Relaxed crystal structures

EuZn5 (P6/mmm), relaxed in r2SCAN:
{"group": "P6/mmm", "cell": {"a": 5.374, "c": 4.198}, "sites": [["Eu", "1a", 0, 0, 0], ["Zn", "2c", "1/3", "2/3", 0], ["Zn", "3g", 0.5, 0, 0.5]]}

Eu3Hg2 (P4/mbm), relaxed in r2SCAN:
{"group": "P4/mbm", "cell": {"a": 8.786, "c": 4.181}, "sites": [["Eu", "2a", 0, 0, 0], ["Eu", "4h", 0.1596, 0.6596, 0.5], ["Hg", "4g", 0.3649, 0.8649, 0]]}

Li2EuGe (Pmmn), relaxed in r2SCAN:
{"group": "Pmmn", "origin": 2, "cell": {"a": 4.61, "b": 5.926, "c": 6.452}, "sites": [["Eu", "2b", 0.25, 0.75, 0.0725], ["Ge", "2a", 0.25, 0.25, 0.2676], ["Li", "4e", 0.25, 0.5267, 0.5978]]}

EuAu4Si2 (Cmmm), relaxed in r2SCAN:
{"group": "Cmmm", "cell": {"a": 4.407, "b": 13.507, "c": 4.434}, "sites": [["Eu", "2a", 0, 0, 0], ["Si", "4j", 0, 0.4113, 0.5], ["Au", "4j", 0, 0.1751, 0.5], ["Au", "4i", 0, 0.3266, 0]]}

EuAu2Ga2 (I4/mmm), relaxed in r2SCAN:
{"group": "I4/mmm", "cell": {"a": 4.5, "c": 10.264}, "sites": [["Eu", "2a", 0, 0, 0], ["Au", "4d", 0, 0.5, 0.25], ["Ga", "4e", 0, 0, 0.3775]]}

KEuAu5Si3 (P4mm), relaxed in r2SCAN:
{"group": "P4mm", "cell": {"a": 4.451, "c": 10.329}, "sites": [["Eu", "1a", 0, 0, 0], ["Si", "1b", 0.5, 0.5, 0.1088], ["Si", "1b", 0.5, 0.5, 0.8789], ["Au", "2c", 0.5, 0, 0.2372], ["Au", "2c", 0.5, 0, 0.7754], ["Si", "1a", 0, 0, 0.3604], ["Au", "1a", 0, 0, 0.5917], ["K", "1b", 0.5, 0.5, 0.5028]]}

NaEuAu5Si3 (P4mm), relaxed in r2SCAN:
{"group": "P4mm", "cell": {"a": 4.451, "c": 10.003}, "sites": [["Na", "1a", 0, 0, 0], ["Si", "1b", 0.5, 0.5, 0.1091], ["Si", "1b", 0.5, 0.5, 0.8743], ["Au", "2c", 0.5, 0, 0.2372], ["Au", "2c", 0.5, 0, 0.7747], ["Si", "1a", 0, 0, 0.361], ["Au", "1a", 0, 0, 0.5963], ["Eu", "1b", 0.5, 0.5, 0.498]]}

EuAu6Si3 (C2/m), relaxed in r2SCAN:
{"group": "C2/m", "cell": {"a": 10.087, "b": 13.049, "c": 6.381, "beta": 109.82}, "sites": [["Eu", "4i", 0.3274, 0, 0.6552], ["Si", "8j", 0.3365, 0.0913, 0.168], ["Si", "4h", 0, 0.0913, 0.5], ["Au", "8j", 0.1635, 0.1751, 0.8358], ["Au", "4h", 0, 0.3215, 0.5], ["Au", "8j", 0.1396, 0.1535, 0.2768], ["Au", "4g", 0, 0.3312, 0]]}

EuAu6Si3 (Cmmm), relaxed in r2SCAN:
{"group": "Cmmm", "cell": {"a": 4.405, "b": 13.081, "c": 13.535}, "sites": [["Eu", "4k", 0, 0, 0.3292], ["Si", "8n", 0, 0.4093, 0.1713], ["Si", "4j", 0, 0.4095, 0.5], ["Au", "8n", 0, 0.1696, 0.1428], ["Au", "4j", 0, 0.1755, 0.5], ["Au", "4i", 0, 0.3462, 0], ["Au", "8n", 0, 0.324, 0.3317]]}
